Relaxed structures: Fm-3m TiN(100) on P41212 Ti5Si4(001)

5 cells of TiN(100) on 1 of Ti5Si4(001), with [031] along [100]; the film is strained by −0.2% and −0.2% in the plane and +0.3% along its normal. The learned potential PET-MAD placed the film on the substrate, for up to three pairs of terminations. DFT then relaxed up to 6 Å on each side of the interface, with the rest of the substrate held and the rest of the film rigid, and the same atoms of each slab alone.

The interface (30 N, 16 Si and 50 Ti atoms), relaxed in r2SCAN+rVV10:
96
Lattice="6.6787 0 0 0 6.6787 0 0 0 38.4" pbc="T T F"
Si 5.155 2.876 7.364
Ti 3.333 1.014 7.452
Si 1.514 5.889 7.744
Ti 6.627 1.047 8.206
Ti 3.359 4.354 8.271
Si 1.943 2.44 8.92
Si 4.739 6.331 8.99
Ti 6.653 4.37 9.262
Ti 4.477 2.185 9.779
Ti 2.342 0.051 10.219
Si 0.281 2.024 10.544
Si 4.305 4.701 10.681
Ti 5.69 0.028 11.328
Ti 2.358 3.323 11.277
Si 0.943 5.302 11.854
Si 3.647 1.339 12.048
Ti 5.646 3.322 12.412
Ti 1.143 1.143 12.802
Ti 3.322 5.646 13.191
Si 1.37 3.673 13.589
Si 5.291 0.967 13.716
Ti 6.653 5.665 14.173
Ti 3.259 2.284 14.415
Si 4.715 4.236 14.865
Si 1.92 0.231 15.179
Ti 0.016 2.371 15.36
Ti 2.247 4.473 15.97
Ti 4.39 6.667 16
Si 6.41 4.842 16.505
Si 2.256 1.97 16.797
Ti 4.463 3.139 17.255
Si 5.914 1.148 17.655
Ti 1.4 6.561 18.093
Ti 0.47 3.287 18.325
Ti 5.157 5.604 18.505
Si 2.81 4.514 18.701
N 1.476 0.322 20.313
Ti 6.161 1.037 20.343
N 0.178 3.024 20.393
Ti 4.811 3.586 20.434
N 4.137 1.667 20.467
Ti 2.192 2.302 20.459
Ti 0.792 5.038 20.489
N 5.443 5.68 20.477
N 2.814 4.338 20.599
Ti 3.447 6.407 20.559
Ti 1.463 0.334 22.541
N 6.155 1.002 22.523
N 2.137 2.328 22.529
Ti 0.14 3.008 22.502
N 4.83 3.677 22.543
Ti 5.471 5.684 22.522
Ti 4.169 1.681 22.596
Ti 2.827 4.312 22.591
N 0.799 5.008 22.565
N 3.475 6.348 22.582
N 1.475 0.33 24.672
Ti 6.156 1.004 24.673
N 4.149 1.668 24.695
Ti 2.135 2.331 24.672
N 0.143 3.003 24.666
Ti 4.817 3.66 24.674
N 2.811 4.342 24.694
Ti 0.812 5.01 24.675
N 5.486 5.676 24.679
Ti 3.483 6.353 24.662
Ti 1.476 0.333 26.803
N 6.154 1.001 26.773
Ti 4.148 1.669 26.803
N 2.147 2.337 26.773
Ti 0.141 3.005 26.803
N 4.818 3.672 26.773
Ti 2.812 4.341 26.803
N 0.811 5.008 26.773
Ti 5.484 5.676 26.803
N 3.482 6.344 26.773
N 1.478 0.332 28.905
Ti 6.152 0.999 28.885
N 4.149 1.668 28.905
Ti 2.144 2.335 28.885
N 0.142 3.003 28.905
Ti 4.816 3.671 28.885
N 2.814 4.339 28.905
Ti 0.808 5.006 28.885
N 5.485 5.675 28.905
Ti 3.48 6.342 28.885
Ti 1.479 0.331 30.887
Ti 4.15 1.667 30.887
Ti 0.143 3.002 30.887
Ti 2.814 4.338 30.887
Ti 5.486 5.674 30.887
N 6.155 1.001 31.072
N 2.148 2.337 31.072
N 4.819 3.673 31.072
N 0.812 5.008 31.072
N 3.484 6.344 31.072

The strained slab of Fm-3m TiN(100) alone (30 N and 30 Ti atoms), relaxed in r2SCAN+rVV10:
60
Lattice="6.6787 0 0 0 6.6787 0 0 0 24" pbc="T T F"
N 1.48 0.33 6.67
N 4.152 1.665 6.67
N 0.145 3.001 6.67
N 2.816 4.337 6.67
N 5.487 5.673 6.67
Ti 6.155 0.998 6.846
Ti 2.148 2.333 6.846
Ti 4.82 3.669 6.846
Ti 0.812 5.005 6.846
Ti 3.484 6.341 6.846
N 6.155 0.998 8.82
N 2.148 2.334 8.82
N 4.82 3.669 8.82
N 0.813 5.005 8.82
N 3.484 6.341 8.82
Ti 1.48 0.33 8.856
Ti 4.152 1.666 8.856
Ti 0.145 3.002 8.856
Ti 2.816 4.337 8.856
Ti 5.488 5.673 8.856
Ti 6.156 0.998 10.91
Ti 2.148 2.334 10.91
Ti 4.82 3.67 10.91
Ti 0.813 5.005 10.91
Ti 3.484 6.341 10.91
N 1.481 0.33 10.971
N 4.152 1.666 10.971
N 0.145 3.002 10.971
N 2.816 4.338 10.971
N 5.488 5.673 10.971
N 6.157 0.998 13.045
N 2.15 2.334 13.045
N 4.821 3.67 13.045
N 0.814 5.006 13.045
N 3.486 6.341 13.045
Ti 1.48 0.331 13.075
Ti 4.151 1.667 13.075
Ti 0.144 3.002 13.075
Ti 2.816 4.338 13.075
Ti 5.487 5.674 13.075
N 1.481 0.329 15.177
Ti 6.155 0.997 15.157
N 4.153 1.665 15.177
Ti 2.147 2.333 15.157
N 0.146 3.001 15.177
Ti 4.819 3.668 15.157
N 2.817 4.336 15.177
Ti 0.812 5.004 15.157
N 5.489 5.672 15.177
Ti 3.483 6.34 15.157
Ti 1.482 0.328 17.16
Ti 4.153 1.664 17.16
Ti 0.146 3 17.16
Ti 2.818 4.336 17.16
Ti 5.489 5.671 17.16
N 6.158 0.999 17.344
N 2.151 2.334 17.344
N 4.823 3.67 17.344
N 0.815 5.006 17.344
N 3.487 6.342 17.344

The interface (30 N, 16 Si and 50 Ti atoms), relaxed in r2SCAN+rVV10:
96
Lattice="6.6787 0 0 0 6.6787 0 0 0 38.4" pbc="T T F"
Si 1.491 5.889 7.401
Ti 6.576 0.994 7.71
Ti 3.288 4.314 7.784
Si 1.992 2.284 8.294
Si 4.603 6.37 8.381
Ti 6.668 4.422 8.917
Ti 4.501 2.222 9.189
Ti 2.328 0.037 9.745
Si 0.287 2.022 9.981
Si 4.299 4.702 10.124
Ti 2.348 3.311 10.704
Ti 5.675 0.031 10.764
Si 0.927 5.298 11.339
Si 3.656 1.354 11.498
Ti 5.639 3.318 11.865
Ti 1.143 1.149 12.265
Ti 3.322 5.646 12.648
Si 1.33 3.642 13.026
Si 5.304 0.951 13.197
Ti 3.315 2.354 13.796
Ti 0.018 5.673 13.771
Si 4.73 4.281 14.375
Si 1.998 0.31 14.509
Ti 0.031 2.327 14.893
Ti 2.212 4.504 15.3
Ti 4.346 6.646 15.614
Si 6.396 4.675 16.146
Si 2.365 2.001 16.151
Ti 4.349 3.335 16.799
Ti 1.094 6.62 16.884
Si 5.759 1.207 17.297
Si 3.09 5.418 17.59
Ti 1.417 3.533 18.028
Ti 3.409 1.178 18.366
Ti 5.392 5.53 18.453
Si 5.795 2.962 18.788
N 1.834 3.873 20.304
Ti 2.505 5.882 20.252
N 3.22 1.228 20.374
Ti 1.197 1.811 20.368
Ti 3.777 3.331 20.371
N 4.598 5.251 20.425
N 0.494 6.545 20.38
N 5.84 2.554 20.535
Ti 5.218 0.562 20.561
Ti 6.658 4.575 20.599
Ti 3.169 1.22 22.47
N 1.191 1.895 22.495
N 3.85 3.225 22.502
Ti 1.865 3.895 22.503
Ti 4.517 5.228 22.502
N 2.527 5.894 22.489
N 5.185 0.551 22.563
Ti 5.855 2.55 22.585
N 6.522 4.565 22.591
Ti 0.53 6.573 22.572
Ti 5.183 0.547 24.633
N 3.184 1.224 24.644
Ti 1.188 1.879 24.647
Ti 3.84 3.234 24.645
N 1.856 3.892 24.644
Ti 6.545 4.561 24.636
N 5.856 2.558 24.67
N 4.517 5.224 24.656
Ti 2.511 5.904 24.652
N 0.519 6.567 24.671
N 5.191 0.554 26.749
N 1.184 1.889 26.749
N 3.855 3.225 26.749
N 6.527 4.561 26.749
N 2.52 5.897 26.749
Ti 3.185 1.222 26.78
Ti 5.857 2.558 26.78
Ti 1.849 3.893 26.78
Ti 4.521 5.229 26.78
Ti 0.514 6.565 26.78
Ti 5.189 0.552 28.861
N 3.187 1.22 28.881
Ti 1.181 1.888 28.861
N 5.858 2.556 28.881
Ti 3.853 3.224 28.861
N 1.851 3.892 28.881
Ti 6.524 4.559 28.861
N 4.522 5.227 28.881
Ti 2.517 5.895 28.861
N 0.515 6.563 28.881
Ti 3.187 1.219 30.864
Ti 5.859 2.555 30.864
Ti 1.852 3.891 30.864
Ti 4.523 5.227 30.864
Ti 0.516 6.562 30.864
N 5.192 0.554 31.048
N 1.185 1.89 31.048
N 3.857 3.225 31.048
N 6.528 4.561 31.048
N 2.521 5.897 31.048

The interface (30 N, 16 Si and 50 Ti atoms), relaxed in r2SCAN+rVV10:
96
Lattice="6.6787 0 0 0 6.6787 0 0 0 38.4" pbc="T T F"
Ti 2.132 4.404 7.254
Si 6.331 4.856 7.713
Ti 4.28 6.627 7.83
Si 2.535 1.927 8.031
Ti 4.421 3.428 8.583
Ti 1.062 0.031 8.685
Si 5.739 1.372 9.301
Si 3 5.273 9.436
Ti 1.044 3.377 9.696
Ti 5.541 5.537 10.157
Ti 3.379 1.022 10.583
Si 5.352 3.057 10.934
Si 1.37 5.729 11.11
Ti 6.655 0.992 11.661
Ti 3.367 4.324 11.753
Si 1.964 2.391 12.256
Si 4.679 6.374 12.433
Ti 6.662 4.372 12.812
Ti 4.483 2.196 13.201
Ti 2.3 0.004 13.659
Si 0.358 1.979 13.96
Si 4.307 4.732 14.156
Ti 2.329 3.38 14.641
Ti 5.69 0.045 14.704
Si 3.628 1.398 15.518
Si 0.924 5.305 15.464
Ti 5.783 3.277 15.742
Ti 1.205 1.153 16.292
Ti 3.308 5.763 16.595
Si 5.428 0.885 17.006
Si 1.708 3.66 17.166
Si 4.277 3.811 17.872
Ti 6.215 5.38 17.902
Ti 3.518 1.529 18.403
Ti 6.612 2.543 18.518
Si 1.436 0.131 18.778
N 3.964 1.408 20.475
N 0 2.73 20.52
Ti 4.664 3.49 20.508
Ti 0.72 4.757 20.504
N 5.372 5.44 20.479
Ti 3.368 6.022 20.523
Ti 5.945 0.686 20.561
Ti 2.015 2.128 20.647
N 2.66 4.099 20.586
N 1.332 0.083 20.674
N 6.003 0.754 22.632
Ti 3.999 1.42 22.603
Ti 6.666 2.752 22.607
N 4.674 3.421 22.626
N 0.663 4.752 22.627
Ti 5.351 5.42 22.649
N 3.349 6.098 22.617
Ti 1.344 0.07 22.669
N 2.002 2.092 22.662
Ti 2.679 4.105 22.682
N 1.333 0.081 24.777
Ti 6.009 0.752 24.759
N 4.006 1.417 24.762
Ti 2.008 2.092 24.758
N 6.678 2.754 24.768
Ti 4.68 3.422 24.756
N 2.672 4.093 24.786
Ti 0.656 4.761 24.77
N 5.343 5.43 24.768
Ti 3.341 6.087 24.761
Ti 1.334 0.083 26.893
N 6.011 0.75 26.862
Ti 4.005 1.419 26.893
N 2.004 2.086 26.862
Ti 6.677 2.755 26.893
N 4.676 3.422 26.862
Ti 2.67 4.09 26.893
N 0.668 4.758 26.862
Ti 5.341 5.426 26.893
N 3.34 6.093 26.862
N 1.335 0.081 28.994
Ti 6.009 0.749 28.974
N 4.007 1.417 28.994
Ti 2.002 2.085 28.974
N 0 2.753 28.994
Ti 4.673 3.42 28.974
N 2.671 4.089 28.994
Ti 0.666 4.756 28.974
N 5.343 5.424 28.994
Ti 3.337 6.092 28.974
Ti 1.336 0.081 30.977
Ti 4.008 1.416 30.977
Ti 0 2.752 30.977
Ti 2.672 4.088 30.977
Ti 5.343 5.424 30.977
N 6.012 0.751 31.161
N 2.005 2.087 31.161
N 4.677 3.422 31.161
N 0.67 4.758 31.161
N 3.341 6.094 31.161
